ScHf3Ti2 (P-62m)

This crystal was modelled from ScHf3Zr2 (P-62m; itself a constructed crystal) by replacing Zr by Ti.

Method
r2SCAN: meta-GGA DFT (our DFT code), gave the structure
PBEsol: plane-wave DFT (our DFT code), relaxed for itself

Computing times, on virtual CPUs of a shared AMD EPYC server
Method | k-points | One run
r2SCAN (our DFT code) | 7×7×7 | 49 s on 1 CPU
PBEsol (our DFT code) | 7×7×7 | 33 s on 1 CPU
MS2 (GPAW) | 7×7×7 | not given
rMS-RPBEl (VASP) | 7×7×7 | not given
HSE06 (our DFT code) | 6×6×6 | 1.7 min on 4 CPUs
PBEsol+DMFT (w2dynamics) | 10×10×10 | not given
One run is the wall time to compute the 6-atom cell from scratch, at fixed geometry with those k-points, plus any analysis of its bands, orbitals and charges, which differs between methods. DMFT's k-points and times are for primitive cells, which can have fewer atoms, and one run covers its bands and all the iterations of its loop.

The plasma energy is the unscreened one, from the bands' slopes on the Fermi surface, which was sampled on a fine grid of its own, and not on the k-mesh. It is not the plasmon's energy, which is shifted by transitions between bands. Among metals that have been measured, Drude fits to optical data mostly come within 10% of such values for simple and noble metals. They are up to about 40% lower for transition metals and their compounds, and lower still for strongly correlated ones. The mean over directions is a root mean square. Spin-orbit coupling can matter with Hf: in tests on metals with 5d elements, it lowered the plasma energy by 5% typically and 17% at most. The resistivity is only the part that phonons cause in a perfect, ordered crystal, by the Boltzmann equation with harmonic phonons and no thermal expansion. In tests, half of 74 compounds measured 1.1 to 2 times r2SCAN's value, or 1.2 to 2.1 times PBEsol's, in part from their defects. A quarter measured more, carbides often several times as much, and a few about a third less than was computed. Spin-orbit coupling is left out, and can matter with Hf: in tests with Ta, W, Re, Ir and Pt, leaving it out put the resistivity 4 to 36% low. The mean over directions is the inverse of the mean conductivity, and is near a polycrystal's value.

Structure
data_ScHf3Ti2
_symmetry_space_group_name_H-M 'P-62m'
_symmetry_Int_Tables_number 189
_cell_length_a 5.448
_cell_length_b 5.448
_cell_length_c 4.884
_cell_angle_alpha 90
_cell_angle_beta 90
_cell_angle_gamma 120
loop_
_atom_site_label
_atom_site_fract_x
_atom_site_fract_y
_atom_site_fract_z
Sc1 0 0 0
Ti1 0.3333 0.6667 0
Hf1 0 0.3473 0.5

Properties
Property | r2SCAN | PBEsol
Formation energy (eV/atom) | 0.030 | 0.027
Volume per atom (Å³) | 20.93 | 20.18
Resistivity from phonons at 300 K (mean over directions), in μΩ cm | 46.9 | 47.3
Drude plasma energy (mean over directions), in eV | 3.15 | 3.03

It has no band gap in r2SCAN, and the states at the Fermi level are mainly Hf d and Ti d. It has none in HSE06 either. Dynamical mean-field theory (PBEsol+DMFT in w2dynamics; U = 3.7 eV and J = 0.57 eV on Ti d) describes the paramagnet at 600 K. Such results depend on U and J. The paramagnet is a Fermi liquid. It has a mass enhancement of 1.1 and no large unscreened d moment.

Stability
At 0 K, r2SCAN finds no imaginary vibration in a supercell of 48 atoms. In r2SCAN it is unstable against its elements.